Relaxed surfaces of GdBiFe2O6 (P21/m)

Miller indices refer to the conventional cell with roughly a = 5.6 Å, b = 7.7 Å, c = 5.4 Å, beta = 90.2°. A slab's termination, or an adsorbate's site, needn't be the most stable one. Unless it was free, the lattice is the bulk crystal's, which may come from another functional.

A (100) slab (4 Bi, 8 Fe, 4 Gd and 24 O atoms), relaxed in r2SCAN with the first 16 atoms held:
40
Lattice="5.3845 0 0 0 7.7186 0 0 0 26.0822" pbc="T T F"
Bi 2.67 1.93 11.306
O 0.571 5.787 11.416
Fe 0.043 3.855 11.614
Fe 0.044 7.715 11.609
O 4.9 1.927 11.807
Bi 2.802 5.789 11.917
O 1.659 0.407 12.754
O 1.657 3.453 12.756
O 4.399 4.232 13.326
O 4.405 7.348 13.329
Gd 0.137 1.927 14.092
O 2.212 5.792 14.281
Fe 2.751 0.004 14.428
Fe 2.75 3.863 14.431
O 3.289 1.932 14.578
Gd 5.364 5.787 14.767
O 4.525 4.002 7.943
O 4.527 7.573 7.943
Gd 5.29 1.925 8.593
O 2.24 5.792 8.579
O 3.036 1.932 8.817
Fe 2.869 3.974 8.862
Fe 2.871 7.611 8.861
Gd 0.044 5.783 9.041
O 1.121 0.364 9.899
O 1.117 3.494 9.899
O 3.814 4.237 10.535
O 3.815 7.343 10.533
O 1.069 0.342 15.427
O 1.065 3.515 15.425
O 3.861 4.343 16.209
O 3.862 7.231 16.209
O 0.682 5.784 17.043
Fe 0.217 0.102 17.108
Bi 2.758 1.925 17.105
Fe 0.217 3.746 17.109
O 4.95 1.925 17.456
Bi 2.731 5.786 17.704
O 1.786 0.2 18.167
O 1.787 3.65 18.167

A (12-1) slab (8 Bi, 16 Fe, 8 Gd and 48 O atoms), relaxed in r2SCAN:
80
Lattice="7.8149 0 0 0.3548 10.9497 0 0 0 25.9264" pbc="T T F"
O 2.374 2.417 7.798
O 5.382 0.203 7.931
O 6.282 5.712 7.858
O 2.095 7.615 8.096
O 7.825 9.259 8.359
Bi 4.024 6.928 8.706
Gd 7.859 6.911 8.819
Bi 7.187 1.24 8.886
Fe 1.973 3.786 8.868
Fe 5.827 4.276 8.873
Gd 3.569 1.055 8.972
O 3.806 4.688 8.982
Fe 1.796 9.347 8.995
Fe 6.026 9.603 8.961
O 7.751 3.57 9.059
O 3.939 9.47 9.248
O 5.38 2.406 9.73
O 1.45 0.205 9.754
O 6.225 7.961 10.038
O 1.41 5.568 10.084
O 6.582 10.778 10.421
O 2.254 2.889 10.567
O 6.018 5.119 10.619
O 1.497 8.449 10.66
O 3.805 6.869 10.934
Bi 7.925 4.069 11.304
O 3.672 0.705 11.415
Gd 3.894 4.348 11.379
Fe 1.726 1.213 11.508
Fe 5.543 1.312 11.597
O 7.579 1.803 11.564
Fe 5.808 6.82 11.648
Bi 3.646 9.295 11.602
Fe 1.771 6.751 11.675
Gd 7.587 9.341 11.924
O 7.699 6.887 12.119
O 5.073 2.871 12.69
O 5.507 8.528 12.654
O 1.536 10.635 12.725
O 2.293 5.179 12.782
O 5.165 5.638 13.148
O 5.93 0.177 13.205
O 2.387 7.939 13.238
O 1.953 2.291 13.277
O 7.578 3.931 13.809
Gd 7.69 1.477 14.012
Fe 5.692 4.062 14.247
Bi 3.814 1.525 14.326
Fe 1.657 4.004 14.285
Fe 1.917 9.497 14.327
O 7.696 9.009 14.374
Fe 5.728 9.607 14.431
O 3.788 10.105 14.517
Gd 3.567 6.472 14.553
Bi 7.35 6.745 14.626
O 3.653 3.942 14.994
O 5.959 2.368 15.27
O 1.443 5.698 15.316
O 5.213 7.924 15.363
O 0.88 0.033 15.503
O 6.049 5.244 15.845
O 1.229 2.852 15.89
O 2.085 8.405 16.201
O 6.009 10.614 16.179
O 3.519 1.346 16.682
Fe 5.667 1.474 16.938
O 3.652 6.121 16.948
O 7.525 7.24 16.872
Fe 1.437 1.205 16.963
Bi 8.085 9.57 17.036
Gd 3.886 9.764 16.959
Gd 7.411 3.901 17.111
Fe 1.632 6.541 17.063
Fe 5.486 7.019 17.059
Bi 3.43 3.885 17.224
O 7.453 1.556 17.568
O 5.361 3.201 17.839
O 2.074 10.608 17.999
O 1.18 5.101 18.073
O 5.083 8.389 18.125

A (121) slab (8 Bi, 16 Fe, 8 Gd and 48 O atoms), relaxed in r2SCAN:
80
Lattice="7.7747 0 0 -0.3566 10.9783 0 0 0 26.0088" pbc="T T F"
O 5.838 3.004 7.922
O 1.601 5.016 8.035
O 5.715 8.546 7.99
O 1.638 10.482 7.961
O 3.795 6.569 8.428
Bi 3.847 4.185 8.473
Fe 2.08 1.069 8.916
Gd 7.574 4.137 8.9
Bi -0.095 9.273 8.896
O 4.118 0.83 9.004
Fe 5.941 1.482 8.964
Fe 1.969 6.577 9.005
Fe 5.599 6.944 9.012
Gd 3.851 9.542 9.013
O 0.277 1.838 9.058
O -0.204 6.709 9.37
O 6.12 10.635 9.848
O 5.427 5.034 9.854
O 2.049 8.39 9.856
O 2.717 2.968 9.968
O 5.1 8.013 10.52
O 1.866 0.229 10.65
O 5.756 2.328 10.689
O 2.243 5.746 10.698
O 0.104 4.061 11.145
Bi 0.075 1.461 11.442
Gd 3.805 1.451 11.481
O 3.789 10.1 11.48
Fe 2.104 4.039 11.63
O -0.095 8.942 11.599
Fe 1.819 9.494 11.571
Fe 5.766 9.567 11.563
Fe 5.904 4.05 11.656
Gd 0.315 6.656 11.748
Bi 4.053 6.629 11.938
O 4.012 3.993 12.223
O 1.83 2.361 12.65
O 6.209 5.759 12.64
O 2.344 7.918 12.74
O 6.545 0.04 12.791
O 1.589 5.261 13.219
O 5.436 8.361 13.26
O 6.293 2.938 13.358
O 1.563 10.514 13.364
O 4.114 1.297 13.787
Bi 3.721 9.649 14.063
Fe 2.221 1.245 14.342
Gd 7.457 9.627 14.265
Fe 6.02 1.268 14.383
Fe 2.012 6.713 14.449
Fe 5.96 6.778 14.425
O 0.098 7.339 14.388
Gd 4.321 3.851 14.528
O 3.987 6.184 14.525
Bi 0.277 3.836 14.564
O 0.249 1.236 14.867
O 2.372 2.967 15.314
O 5.527 10.533 15.305
O 6.266 5.073 15.358
O 2.668 8.272 15.487
O 5.407 2.333 16.04
O 5.727 7.889 16.141
O 2.699 0.266 16.161
O 1.66 5.646 16.159
O 0.196 9.567 16.644
O 0.076 3.468 16.946
Fe 2.194 3.818 17.038
O 4.016 4.476 17.002
Gd 3.928 6.745 16.991
Fe 2.175 9.345 16.995
Fe 5.808 9.7 16.994
Gd 0.564 1.176 17.112
Fe 6.052 4.244 17.097
Bi 0.101 7.012 17.112
Bi 4.29 1.111 17.54
O 3.983 9.708 17.578
O 6.527 0.29 17.962
O 2.061 7.74 18.015
O 2.294 2.305 18.09
O 6.144 5.807 18.051

A (001) slab (4 Bi, 8 Fe, 4 Gd and 24 O atoms), relaxed in r2SCAN with the first 16 atoms held:
40
Lattice="5.6361 0 0 0 7.7186 0 0 0 25.5797" pbc="T T F"
O 5.527 1.927 10.882
Fe 0.043 3.855 11.419
Bi 2.554 5.789 11.356
Fe 0.04 7.715 11.421
Bi 3.165 1.93 11.484
O 0.193 5.786 11.958
O 1.721 0.407 12.505
O 1.723 3.452 12.503
O 4.586 0.371 13.08
O 4.583 3.487 13.074
O 3.066 5.791 13.583
Gd 0.393 1.932 14.032
Fe 2.871 0.004 14.112
Fe 2.876 3.863 14.112
Gd 5.354 5.791 14.193
O 2.681 1.932 14.641
O 4.747 0.154 7.917
O 4.745 3.704 7.913
O 2.98 5.793 8.34
Gd 0.247 1.93 8.68
O 2.562 1.931 8.828
Fe 3.045 3.906 8.754
Gd 5.378 5.786 8.755
Fe 3.045 7.681 8.756
O 1.2 4.203 9.776
O 1.199 7.37 9.783
O 4.007 4.227 10.436
O 4.002 7.353 10.44
O 1.081 4.078 14.907
O 1.082 7.499 14.911
O 3.975 4.346 15.847
O 3.971 7.228 15.852
O 5.514 1.924 16.281
Fe 0.237 0.009 16.569
Fe 0.239 3.839 16.565
Bi 3.013 1.925 16.914
O 0.563 5.784 16.901
Bi 2.741 5.787 17.25
O 1.794 0.286 17.621
O 1.795 3.566 17.617
